Relaxed structures: R-3m Ba3As2O8(0001) on F-43m CdS(110)

4 cells of Ba3As2O8(0001) on 5 of CdS(110), with [1-210] along [001]; the film is strained by +4.0% and +1.9% in the plane and −1.6% along its normal. The learned potential PET-MAD placed the film on the substrate, for up to three pairs of terminations. DFT then relaxed up to 6 Å on each side of the interface, with the rest of the substrate held and the rest of the film rigid, and the same atoms of each slab alone.

The interface (24 As, 36 Ba, 55 Cd, 96 O and 55 S atoms), relaxed in r2SCAN+rVV10:
266
Lattice="0 5.862 0 -20.7254 0 0 0 0 56" pbc="T T F"
S -18.645 1.59 6.783
S -14.5 1.59 6.783
S -10.355 1.59 6.783
S -6.21 1.59 6.783
S -2.065 1.59 6.783
Cd -20.719 0.443 7.432
Cd -16.574 0.443 7.432
Cd -12.428 0.443 7.432
Cd -8.283 0.443 7.432
Cd -4.138 0.443 7.432
Cd -18.648 2.965 8.88
Cd -14.503 2.965 8.88
Cd -10.358 2.965 8.88
Cd -6.213 2.965 8.88
Cd -2.067 2.965 8.88
S -20.72 4.418 9.049
S -16.575 4.418 9.049
S -12.43 4.418 9.049
S -8.285 4.418 9.049
S -4.14 4.418 9.049
S -18.649 1.511 11.02
S -14.504 1.511 11.02
S -10.359 1.511 11.02
S -6.214 1.511 11.02
S -2.069 1.511 11.02
Cd -20.722 0.048 11.114
Cd -16.577 0.048 11.114
Cd -12.432 0.048 11.114
Cd -8.287 0.048 11.114
Cd -4.142 0.048 11.114
Cd -18.653 2.931 13.125
Cd -14.508 2.931 13.125
Cd -10.363 2.931 13.125
Cd -6.218 2.931 13.125
Cd -2.072 2.931 13.125
S -16.58 4.396 13.125
S -12.435 4.396 13.125
S -8.29 4.396 13.125
S -4.145 4.396 13.125
S 0 4.396 13.125
Cd -16.58 0 15.197
Cd -12.435 0 15.197
Cd -8.29 0 15.197
Cd -4.145 0 15.197
Cd 0 0 15.197
S -18.653 1.466 15.197
S -14.508 1.466 15.197
S -10.363 1.466 15.197
S -6.218 1.466 15.197
S -2.072 1.466 15.197
Cd -18.653 2.931 17.27
Cd -14.508 2.931 17.27
Cd -10.363 2.931 17.27
Cd -6.218 2.931 17.27
Cd -2.072 2.931 17.27
S -16.58 4.396 17.27
S -12.435 4.396 17.27
S -8.29 4.396 17.27
S -4.145 4.396 17.27
S 0 4.396 17.27
Cd -16.58 0 19.342
Cd -12.435 0 19.342
Cd -8.29 0 19.342
Cd -4.145 0 19.342
Cd 0 0 19.342
S -18.653 1.466 19.342
S -14.508 1.466 19.342
S -10.363 1.466 19.342
S -6.218 1.466 19.342
S -2.072 1.466 19.342
Cd -18.653 2.931 21.415
Cd -14.508 2.931 21.415
Cd -10.363 2.931 21.415
Cd -6.218 2.931 21.415
Cd -2.072 2.931 21.415
S -16.58 4.396 21.415
S -12.435 4.396 21.415
S -8.29 4.396 21.415
S -4.145 4.396 21.415
S 0 4.396 21.415
Cd -16.547 0.105 23.351
Cd -8.29 0.071 23.403
Cd -0.032 0 23.464
S -18.674 1.461 23.469
S -14.451 1.506 23.52
S -10.398 1.487 23.503
S -6.194 1.487 23.483
S -2.095 1.47 23.479
Cd -12.428 5.812 23.544
Cd -4.155 5.826 23.54
S -16.516 4.308 25.299
S -8.309 4.305 25.372
Cd -18.676 3.013 25.503
S -0.061 4.366 25.536
Cd -2.205 2.91 25.565
Cd -14.359 2.952 25.645
Cd -10.48 2.97 25.589
Cd -6.103 3 25.555
S -4.122 4.53 25.737
S -12.434 4.572 25.797
Cd -16.455 0.405 26.729
Cd -8.37 0.376 26.872
Cd -20.665 0.389 27.16
S -18.536 1.534 27.532
S -6.248 1.469 27.519
S -2.034 1.545 27.651
S -10.327 1.609 27.688
S -14.633 1.657 27.774
Cd -4.115 0.146 27.938
Cd -12.504 0.342 27.871
O -4.265 5.453 30.113
O -12.22 0.103 30.159
Ba -11.703 3.209 30.224
Ba -1.271 3.311 30.24
Ba -7.058 0.447 30.324
Ba -17.171 0.5 30.269
O -19.513 4.736 30.608
O -9.312 4.675 30.637
O -1.63 0.204 30.739
O -17.168 3.266 30.701
O -14.796 5.19 30.703
O -6.894 3.337 30.759
O -19.607 1.996 30.949
O -9.269 1.943 31.018
O -14.013 2.01 30.993
O -3.601 2.136 30.956
As -13.597 0.394 31.195
As -3.238 0.506 31.177
As -18.734 3.399 31.317
As -8.467 3.393 31.374
O -6.588 0.494 32.709
O -16.898 0.571 32.725
O -11.579 3.313 32.697
O -1.233 3.389 32.713
Ba -15.415 3.479 32.729
Ba -5.039 3.529 32.729
O -3.489 0.004 32.774
O -13.139 0.099 32.8
Ba -10.275 0.226 32.831
Ba -20.509 0.254 32.775
O -18.647 3.68 32.986
O -8.398 3.71 33.027
As -17.008 0.499 34.403
As -6.668 0.487 34.39
As -11.825 3.287 34.363
As -1.457 3.321 34.375
O -13.472 3.264 34.788
O -3.102 3.278 34.811
O -18.637 0.483 34.891
O -8.297 0.504 34.882
O -11.076 1.875 34.946
O -5.873 1.892 34.93
O -0.697 1.899 34.922
O -16.18 4.976 34.936
O -16.229 1.895 34.981
O -11.077 4.673 35.009
O -0.715 4.717 35.008
O -5.865 4.962 34.958
Ba -13.577 0.421 35.482
Ba -3.214 0.421 35.482
Ba -18.758 3.352 35.482
Ba -8.396 3.352 35.482
Ba -20.498 0.434 37.064
Ba -10.135 0.434 37.064
Ba -15.317 3.365 37.064
Ba -4.954 3.365 37.064
O -17.864 1.82 37.644
O -7.501 1.82 37.644
O -12.636 1.968 37.633
O -2.273 1.968 37.633
O -12.683 4.751 37.644
O -2.32 4.751 37.644
O -17.817 4.899 37.633
O -7.454 4.899 37.633
O -15.423 0.393 37.656
O -5.061 0.393 37.656
O -20.605 3.324 37.656
O -10.242 3.324 37.656
As -17.038 0.434 38.211
As -6.676 0.434 38.211
As -11.857 3.365 38.211
As -1.494 3.365 38.211
O -20.467 0.414 39.595
O -10.104 0.414 39.595
O -15.286 3.345 39.595
O -4.923 3.345 39.595
Ba -13.583 0.427 39.75
Ba -3.22 0.427 39.75
Ba -18.764 3.358 39.75
Ba -8.402 3.358 39.75
O -17.057 0.444 39.905
O -6.694 0.444 39.905
O -11.876 3.375 39.905
O -1.513 3.375 39.905
As -20.488 0.423 41.289
As -10.125 0.423 41.289
As -15.306 3.354 41.289
As -4.944 3.354 41.289
O -11.74 0.462 41.843
O -1.377 0.462 41.843
O -16.921 3.393 41.843
O -6.559 3.393 41.843
O -19.709 1.819 41.869
O -9.346 1.819 41.869
O -14.48 1.968 41.857
O -4.117 1.968 41.857
O -14.527 4.75 41.869
O -4.165 4.75 41.869
O -19.661 4.899 41.857
O -9.298 4.899 41.857
Ba -17.031 0.421 42.438
Ba -6.669 0.421 42.438
Ba -11.85 3.352 42.438
Ba -1.487 3.352 42.438
Ba -13.589 0.434 44.019
Ba -3.227 0.434 44.019
Ba -18.771 3.365 44.019
Ba -8.408 3.365 44.019
O -18.877 0.393 44.611
O -8.515 0.393 44.611
O -10.956 1.82 44.599
O -0.593 1.82 44.599
O -16.09 1.968 44.588
O -5.727 1.968 44.588
O -13.696 3.324 44.611
O -3.333 3.324 44.611
O -16.137 4.751 44.599
O -5.774 4.751 44.599
O -10.908 4.899 44.588
O -0.546 4.899 44.588
As -20.493 0.434 45.136
As -10.13 0.434 45.136
As -15.312 3.365 45.136
As -4.949 3.365 45.136
O -13.539 0.408 46.525
O -3.177 0.408 46.525
O -18.721 3.34 46.525
O -8.358 3.34 46.525
O -20.511 0.441 46.828
Ba -17.045 0.428 46.773
O -10.148 0.441 46.828
Ba -6.682 0.428 46.773
O -15.33 3.372 46.828
Ba -11.863 3.359 46.773
O -4.967 3.372 46.828
Ba -1.501 3.359 46.773
As -13.578 0.424 48.219
As -3.215 0.424 48.219
As -18.759 3.355 48.219
As -8.396 3.355 48.219
O -15.187 0.443 48.771
O -4.824 0.443 48.771
O -12.785 1.808 48.801
O -2.422 1.808 48.801
O -17.983 1.97 48.819
O -7.62 1.97 48.819
O -20.368 3.373 48.771
O -10.005 3.373 48.771
O -17.966 4.739 48.801
O -7.604 4.739 48.801
O -12.801 4.901 48.819
O -2.439 4.901 48.819
Ba -20.484 0.414 49.227
Ba -10.122 0.414 49.227
Ba -15.303 3.345 49.227
Ba -4.94 3.345 49.227

The strained slab of R-3m Ba3As2O8(0001) alone (24 As, 36 Ba and 96 O atoms), relaxed in r2SCAN+rVV10:
156
Lattice="0 5.862 0 -20.7254 0 0 0 0 32" pbc="T T F"
Ba -17.033 0.439 6.534
Ba -6.667 0.435 6.533
Ba -11.849 3.366 6.533
Ba -1.48 3.365 6.533
O -14.541 1.685 6.885
O -4.18 1.681 6.884
O -19.368 1.88 6.944
O -8.998 1.874 6.944
O -19.717 4.621 6.884
O -9.361 4.614 6.883
O -14.181 4.806 6.941
O -3.814 4.802 6.944
O -11.987 0.62 7.019
O -1.623 0.62 7.017
O -17.167 3.546 7.017
O -6.805 3.551 7.018
As -13.598 0.426 7.524
As -3.233 0.425 7.524
As -18.777 3.361 7.525
As -8.415 3.358 7.525
O -17.071 0.482 8.939
O -6.706 0.483 8.939
O -11.889 3.414 8.939
O -1.522 3.414 8.939
Ba -20.437 0.392 8.993
Ba -10.073 0.39 8.992
Ba -15.254 3.324 8.992
Ba -4.891 3.321 8.992
O -13.711 0.469 9.211
O -3.343 0.471 9.211
O -18.889 3.407 9.212
O -8.529 3.404 9.211
As -17.042 0.435 10.628
As -6.678 0.434 10.628
As -11.86 3.365 10.629
As -1.496 3.366 10.629
O -11.056 1.957 11.128
O -0.693 1.958 11.129
O -16.238 4.889 11.128
O -5.875 4.888 11.128
O -18.655 0.432 11.169
O -8.292 0.431 11.168
O -16.232 1.824 11.175
O -5.868 1.823 11.176
O -13.474 3.361 11.169
O -3.11 3.362 11.167
O -11.05 4.754 11.176
O -0.688 4.755 11.177
Ba -13.582 0.429 11.733
Ba -3.22 0.429 11.733
Ba -18.764 3.36 11.733
Ba -8.401 3.36 11.733
Ba -20.503 0.441 13.315
Ba -10.141 0.441 13.315
Ba -15.322 3.372 13.315
Ba -4.959 3.372 13.315
O -15.428 0.401 13.907
O -5.066 0.401 13.907
O -17.869 1.827 13.895
O -7.507 1.827 13.895
O -12.641 1.975 13.884
O -2.278 1.975 13.884
O -20.61 3.332 13.907
O -10.247 3.332 13.907
O -12.688 4.758 13.895
O -2.325 4.758 13.895
O -17.822 4.906 13.884
O -7.46 4.906 13.884
As -17.044 0.441 14.463
As -6.681 0.441 14.463
As -11.862 3.372 14.463
As -1.5 3.372 14.463
O -20.473 0.421 15.846
O -10.11 0.421 15.846
O -15.291 3.352 15.846
O -4.928 3.352 15.846
Ba -13.588 0.435 16.001
Ba -3.226 0.435 16.001
Ba -18.77 3.366 16.001
Ba -8.407 3.366 16.001
O -17.062 0.451 16.157
O -6.7 0.451 16.157
O -11.881 3.382 16.157
O -1.518 3.382 16.157
As -20.493 0.43 17.54
As -10.13 0.43 17.54
As -15.312 3.361 17.54
As -4.949 3.361 17.54
O -11.745 0.469 18.095
O -1.383 0.469 18.095
O -19.714 1.826 18.12
O -9.351 1.826 18.12
O -14.485 1.976 18.108
O -4.122 1.976 18.108
O -16.927 3.4 18.095
O -6.564 3.4 18.095
O -14.533 4.757 18.12
O -4.17 4.757 18.12
O -19.666 4.907 18.108
O -9.304 4.907 18.108
Ba -17.037 0.429 18.689
Ba -6.674 0.429 18.689
Ba -11.855 3.36 18.689
Ba -1.492 3.36 18.689
Ba -13.595 0.441 20.271
Ba -3.232 0.441 20.271
Ba -18.776 3.372 20.271
Ba -8.414 3.372 20.271
O -16.095 1.975 20.84
O -5.732 1.975 20.84
O -10.914 4.906 20.84
O -0.551 4.906 20.84
O -18.883 0.401 20.863
O -8.52 0.401 20.863
O -10.961 1.827 20.851
O -0.598 1.827 20.851
O -13.701 3.332 20.863
O -3.339 3.332 20.863
O -16.142 4.758 20.851
O -5.779 4.758 20.851
As -20.498 0.441 21.387
As -10.136 0.441 21.387
As -15.317 3.372 21.387
As -4.954 3.372 21.387
O -13.545 0.416 22.776
O -3.182 0.416 22.776
O -18.726 3.347 22.776
O -8.363 3.347 22.776
Ba -17.05 0.435 23.024
Ba -6.687 0.435 23.024
Ba -11.869 3.366 23.024
Ba -1.506 3.366 23.024
O -20.516 0.448 23.08
O -10.153 0.448 23.08
O -15.335 3.379 23.08
O -4.972 3.379 23.08
As -13.583 0.431 24.471
As -3.22 0.431 24.471
As -18.764 3.362 24.471
As -8.402 3.362 24.471
O -15.192 0.45 25.022
O -4.829 0.45 25.022
O -20.373 3.381 25.022
O -10.011 3.381 25.022
O -12.79 1.816 25.053
O -2.428 1.816 25.053
O -17.988 1.977 25.07
O -7.625 1.977 25.07
O -17.972 4.747 25.053
O -7.609 4.747 25.053
O -12.807 4.908 25.07
O -2.444 4.908 25.07
Ba -20.49 0.422 25.479
Ba -10.127 0.422 25.479
Ba -15.308 3.353 25.479
Ba -4.946 3.353 25.479
